Relaxed structures: In0.1875Al0.0625Ga0.75Sb/Al0.4375Ga0.5625Sb on AlSb(110)

Each layer is strained to the substrate's lattice, and an alloy is one quasirandom cell.

Bulk In0.1875Al0.0625Ga0.75Sb, strained in its (110) plane (1 Al, 12 Ga, 3 In and 16 Sb atoms), relaxed in r2SCAN+rVV10:
32
Lattice="8.7186 0 0 0 12.33 0 0 0 8.7813" pbc="T T T"
Sb 2.259 4.525 1.093
In 0.021 6.188 1.108
Al 4.338 6.181 1.112
Sb 2.26 10.686 1.107
Sb 6.454 10.709 1.096
In 0.011 12.318 1.116
Ga 4.342 12.3 1.12
Sb 6.457 4.61 1.197
Sb 4.357 1.513 3.311
Ga 2.208 3.081 3.328
Ga 6.506 3.083 3.342
Sb 4.342 7.71 3.311
Ga 2.207 9.256 3.325
Ga 6.504 9.257 3.326
Sb 8.716 1.615 3.385
Sb 0.01 7.805 3.375
Sb 6.531 4.729 5.407
Sb 2.198 4.647 5.486
Ga 0.023 6.201 5.47
Ga 4.345 6.197 5.471
Sb 2.192 10.79 5.472
Sb 6.526 10.813 5.487
Ga 0.015 12.313 5.468
Ga 4.345 12.311 5.476
Sb 0.092 1.536 7.589
Ga 2.22 3.077 7.643
Sb 8.717 7.781 7.596
Ga 2.209 9.251 7.646
Ga 6.505 9.254 7.647
Sb 4.28 1.433 7.678
In 6.513 3.087 7.654
Sb 4.358 7.685 7.661

Bulk Al0.4375Ga0.5625Sb, strained in its (110) plane (7 Al, 9 Ga and 16 Sb atoms), relaxed in r2SCAN+rVV10:
32
Lattice="8.7186 0 0 0 12.33 0 0 0 8.6514" pbc="T T T"
Al 4.365 -0.001 1.078
Al 8.713 0 1.078
Sb 2.188 4.623 1.07
Sb 6.531 4.612 1.08
Ga 4.365 6.153 1.077
Al 8.714 6.154 1.077
Sb 2.18 10.792 1.082
Sb 6.539 10.779 1.07
Sb 4.359 7.69 3.248
Al 6.538 9.236 3.249
Sb 4.37 1.543 3.255
Sb 8.708 1.547 3.253
Al 2.183 3.081 3.251
Ga 6.536 3.081 3.251
Sb 0.001 7.698 3.255
Al 2.181 9.241 3.252
Ga 4.365 0.006 5.414
Ga 8.713 0.007 5.414
Sb 2.18 4.639 5.416
Sb 6.539 4.627 5.406
Ga 4.365 6.156 5.414
Ga 8.714 6.157 5.414
Sb 2.182 10.812 5.407
Sb 6.537 10.801 5.415
Sb 0 1.56 7.564
Sb 4.359 1.556 7.561
Ga 2.183 3.086 7.56
Ga 6.536 3.083 7.56
Sb 4.369 7.703 7.569
Sb 8.708 7.711 7.561
Al 2.18 9.245 7.563
Ga 6.536 9.242 7.559

A superlattice of the two layers (16 Al, 42 Ga, 6 In and 64 Sb atoms), relaxed in r2SCAN:
128
Lattice="8.7186 0 0 0 12.33 0 0 0 34.8654" pbc="T T T"
In 0.001 0.008 1.118
Ga 4.364 -0.001 1.133
Sb 2.262 4.527 1.13
Sb 6.461 4.523 1.097
Al 4.363 6.148 1.114
In 0 6.153 1.109
Sb 2.269 10.724 1.129
Sb 6.456 10.712 1.132
Sb 4.362 1.513 3.335
Ga 6.511 3.078 3.313
Sb 4.352 7.695 3.309
Ga 6.508 9.249 3.347
Ga 2.213 9.252 3.329
Sb 0 1.611 3.402
Ga 2.212 3.076 3.353
Sb 0.009 7.792 3.368
Sb 6.534 4.727 5.383
Sb 2.2 4.646 5.502
Ga 0.025 6.2 5.474
Ga 4.347 6.195 5.477
Sb 2.195 10.776 5.484
Sb 6.529 10.804 5.504
Ga 0.018 12.304 5.482
Ga 4.348 12.301 5.488
Sb 0.094 1.531 7.603
In 6.516 3.088 7.642
Sb 8.717 7.772 7.609
Sb 4.283 1.43 7.683
Ga 2.223 3.072 7.653
Sb 4.36 7.678 7.671
Ga 2.21 9.241 7.658
Ga 6.507 9.247 7.661
Sb 2.26 4.521 9.881
In 0.021 6.182 9.907
Al 4.339 6.173 9.9
Sb 2.259 10.681 9.894
Sb 6.455 10.704 9.885
In 0.01 12.317 9.917
Ga 4.343 12.292 9.902
Sb 6.458 4.601 9.977
Sb 4.355 1.502 12.091
Ga 2.208 3.075 12.11
Ga 6.501 3.077 12.127
Sb 4.341 7.698 12.101
Ga 2.207 9.249 12.108
Ga 6.502 9.25 12.108
Sb 8.714 1.612 12.192
Sb 0.007 7.799 12.178
Sb 6.532 4.719 14.196
Sb 2.187 4.639 14.262
Ga 0.018 6.195 14.276
Ga 4.341 6.193 14.272
Sb 2.184 10.777 14.257
Sb 6.529 10.802 14.266
Ga 0.013 12.309 14.279
Ga 4.342 12.306 14.257
Sb 4.27 1.476 16.432
Ga 2.182 3.087 16.423
Sb 4.359 7.712 16.45
Ga 2.178 9.239 16.432
Ga 6.536 9.243 16.423
Sb 0.088 1.475 16.457
In 6.536 3.087 16.452
Sb 8.715 7.71 16.455
Sb 2.187 4.625 18.598
Al 0.015 6.186 18.646
Ga 4.344 6.187 18.637
Sb 2.178 10.749 18.626
Sb 6.538 10.777 18.598
Al 0.012 12.301 18.637
Al 4.345 12.301 18.627
Sb 6.531 4.697 18.734
Sb 4.367 1.545 20.791
Sb 8.71 1.55 20.793
Al 2.183 3.087 20.787
Ga 6.535 3.086 20.836
Sb 0.006 7.715 20.823
Sb 4.352 7.708 20.813
Al 2.181 9.246 20.817
Al 6.537 9.245 20.791
Ga 4.364 0.017 22.963
Ga 8.713 0.018 22.962
Sb 2.179 4.639 22.961
Sb 6.538 4.628 22.987
Ga 4.363 6.158 22.97
Ga 8.714 6.159 22.971
Sb 2.181 10.827 22.962
Sb 6.536 10.809 22.96
Sb -0.001 1.565 25.115
Sb 4.359 1.56 25.119
Ga 2.182 3.091 25.113
Ga 6.535 3.086 25.135
Sb 4.366 7.71 25.122
Sb 8.71 7.719 25.113
Ga 6.535 9.248 25.109
Al 2.181 9.256 25.117
Al 4.364 0.006 27.29
Al 8.713 0.003 27.274
Sb 2.187 4.63 27.279
Sb 6.531 4.622 27.298
Ga 4.363 6.162 27.284
Al 8.715 6.161 27.275
Sb 2.18 10.799 27.291
Sb 6.538 10.786 27.278
Sb 8.708 1.553 29.441
Sb 0.001 7.704 29.446
Sb 4.369 1.555 29.468
Al 2.181 3.089 29.463
Ga 6.537 3.088 29.463
Sb 4.357 7.704 29.451
Al 2.179 9.248 29.462
Al 6.538 9.243 29.46
Ga 4.364 0.008 31.623
Ga 8.713 0.011 31.599
Sb 2.186 4.646 31.635
Sb 6.531 4.639 31.615
Ga 4.363 6.163 31.608
Ga 8.714 6.165 31.605
Sb 2.186 10.822 31.618
Sb 6.531 10.809 31.63
Sb 0 1.615 33.697
Sb 8.709 7.781 33.699
Sb 4.361 1.511 33.796
Ga 2.211 3.076 33.776
Ga 6.509 3.074 33.753
Sb 4.365 7.677 33.779
Al 2.209 9.254 33.772
Ga 6.506 9.252 33.781
